Relaxed surfaces of ThMn2Al3 (P6/mmm)

Miller indices refer to the conventional cell with roughly a = 5.4 Å, c = 4.2 Å. A slab's termination, or an adsorbate's site, needn't be the most stable one. Unless it was free, the lattice is the bulk crystal's, which may come from another functional.

A (10-10) slab (9 Al, 6 Mn and 3 Th atoms, net moment 21.2 μB), relaxed in r2SCAN with the first 6 atoms held:
18
Lattice="4.2879 0 0 0 5.4126 0 0 0 28.12" pbc="T T F"
Mn 0 0 12.497
Al 2.144 1.353 13.279
Al 2.144 4.059 13.279
Mn 0 2.706 14.06
Th 0 0 15.622
Al 2.144 2.706 15.622
Mn 0 2.706 7.859
Al 2.144 1.384 8.597
Al 2.144 4.029 8.597
Mn 0 0 9.264
Al 2.144 0 10.908
Th 0 2.706 10.957
Mn 0 2.706 17.175
Al 2.144 1.357 18.005
Al 2.144 4.055 18.005
Mn 0 0 18.705
Th 0 2.706 20.173
Al 2.144 0 20.362

A (11-21) slab (30 Al, 20 Mn and 10 Th atoms, net moment 71.2 μB), relaxed in r2SCAN:
60
Lattice="6.9053 0 0 -1.0825 13.768 0 0 0 27.063" pbc="T T F"
Al -0.902 13.594 7.958
Al 1.254 1.982 8.89
Al 4.517 5.504 8.915
Mn 2.038 6.576 8.941
Al 0.704 8.82 8.919
Mn -0.524 11.22 8.908
Al 3.954 12.348 8.899
Mn 1.47 13.425 8.945
Mn -0.039 4.37 8.959
Th 4.84 1.903 9.087
Th 4.306 8.799 9.138
Al 2.403 4.17 10.015
Al 1.877 11.025 10.032
Mn 2.642 1.808 11.242
Al 0.255 2.943 11.217
Mn 4.764 4.097 11.24
Al 3.468 6.394 11.224
Mn 2.12 8.688 11.248
Al -0.275 9.809 11.212
Al 2.911 13.276 11.208
Th -0.024 6.412 11.284
Mn 4.235 10.983 11.256
Th -0.567 13.281 11.298
Al 5.056 1.707 12.368
Al 4.519 8.592 12.383
Al 2.93 0.485 13.531
Mn 0.56 1.654 13.523
Th 2.663 3.922 13.532
Al 6.115 3.922 13.532
Mn 4.765 6.191 13.54
Al 2.395 7.359 13.532
Mn 0.03 8.536 13.537
Th 2.121 10.806 13.532
Al 5.574 10.806 13.532
Mn 4.213 13.077 13.526
Al 0.269 6.138 14.695
Al -0.277 13.02 14.68
Al 1.858 1.45 15.839
Th 5.349 1.432 15.779
Mn 0.561 3.747 15.823
Al 5.07 4.902 15.846
Mn 2.683 6.037 15.821
Th 4.81 8.332 15.765
Mn 0.008 10.63 15.807
Mn 2.123 12.925 15.815
Al 1.332 8.336 15.855
Al 4.518 11.803 15.851
Al 2.922 3.675 17.048
Al 2.366 10.587 17.031
Th -0.063 12.814 17.925
Th 0.486 5.941 17.976
Mn 3.287 1.269 18.122
Al 0.808 2.341 18.148
Mn 5.364 3.475 18.104
Mn 2.773 8.188 18.118
Al 3.539 12.792 18.144
Al 4.071 5.862 18.173
Al 0.289 9.264 18.164
Mn 4.766 10.393 18.155
Al 5.145 8.018 19.105

A (20-21) slab (30 Al, 20 Mn and 10 Th atoms, net moment 71.9 μB), relaxed in r2SCAN:
60
Lattice="10.141 0 0 -2.8889 10.4327 0 0 0 25.9029" pbc="T T F"
Th 0.059 0.018 8.098
Mn 2.101 9.025 8.51
Mn 3.539 3.768 8.552
Al 6.858 0.503 8.772
Al 1.086 2.969 8.78
Al 4.687 8.309 8.768
Al -0.421 8.451 8.768
Al 6.048 3.02 8.868
Al 5.287 5.729 8.859
Mn 8.627 2.395 9.195
Mn 7.193 7.59 9.176
Th 2.221 6.232 9.914
Th 3.632 1.006 9.955
Mn 7.256 4.82 10.446
Mn 5.794 10.031 10.583
Al 0.369 1.507 10.911
Al -0.352 4.108 10.853
Al 4.712 4.11 10.928
Al -1.071 6.732 10.851
Al -1.794 9.329 10.906
Al 3.277 9.332 10.869
Mn 2.162 3.437 11.238
Mn 0.746 8.608 11.215
Th 7.24 2.025 11.945
Th 5.805 7.204 11.928
Mn 0.732 5.809 12.568
Mn 2.167 0.602 12.669
Al 2.566 7.722 12.93
Al 3.979 2.515 12.973
Al 3.272 5.118 12.951
Al 8.343 5.118 12.951
Al 1.828 10.335 12.951
Al 6.898 10.335 12.951
Mn 4.378 9.635 13.234
Mn 5.812 4.428 13.335
Th 0.74 3.033 13.975
Th -0.695 8.212 13.958
Mn 5.798 1.628 14.688
Mn 4.383 6.8 14.665
Al 3.268 0.904 15.034
Al 8.338 0.908 14.997
Al 1.833 6.126 14.975
Al 6.897 6.129 15.05
Al 6.175 8.729 14.992
Al 7.616 3.505 15.052
Mn 0.751 0.206 15.32
Mn -0.711 5.416 15.457
Th 2.913 9.231 15.948
Th 4.324 4.005 15.989
Mn -0.648 2.647 16.727
Mn -2.083 7.842 16.708
Al 1.258 4.507 17.044
Al 0.497 7.217 17.035
Al 6.966 1.785 17.135
Al 1.858 1.928 17.135
Al 5.458 7.268 17.123
Al -0.313 9.734 17.131
Mn 4.444 1.212 17.393
Mn 3.006 6.468 17.351
Th 6.485 10.219 17.805

A (30-31) slab (21 Al, 14 Mn and 7 Th atoms, net moment 50.3 μB), relaxed in r2SCAN with the first 13 atoms held:
42
Lattice="5.4126 0 0 2.7063 13.6911 0 0 0 25.8964" pbc="T T F"
Al 2.706 10.072 11.48
Mn 5.413 2.959 12.214
Al 1.353 5.241 12.214
Al 4.059 5.241 12.214
Mn 2.706 7.523 12.214
Th 5.413 12.086 12.214
Al 5.413 0.409 12.948
Th 2.706 2.424 13.682
Mn 5.413 6.988 13.682
Al 4.059 9.269 13.682
Al 6.766 9.269 13.682
Mn 2.706 11.551 13.682
Al 5.413 4.438 14.416
Th 5.413 0.126 8.111
Al 2.706 1.972 8.485
Al 4.077 10.83 9.233
Al 6.748 10.83 9.233
Mn 2.706 8.527 9.279
Th 5.413 3.938 9.4
Mn 5.413 13.079 9.389
Al 2.706 5.996 9.933
Mn 2.706 12.608 10.744
Al 1.357 1.215 10.751
Al 4.056 1.215 10.751
Mn 2.706 3.476 10.78
Th 5.413 8.085 10.776
Th 2.706 6.469 15.14
Mn 5.413 11.02 15.09
Mn 5.413 1.884 15.206
Al 4.065 13.282 15.159
Al 6.761 13.282 15.159
Al 5.413 8.479 15.879
Th 2.706 10.441 16.549
Al 1.392 3.659 16.597
Al 4.021 3.659 16.597
Mn 2.706 1.352 16.657
Mn 5.413 5.912 16.734
Al 5.413 12.47 17.338
Mn 2.706 5.493 18.003
Al 4.023 7.81 18.07
Al 6.803 7.81 18.07
Mn 5.413 10.034 18.053
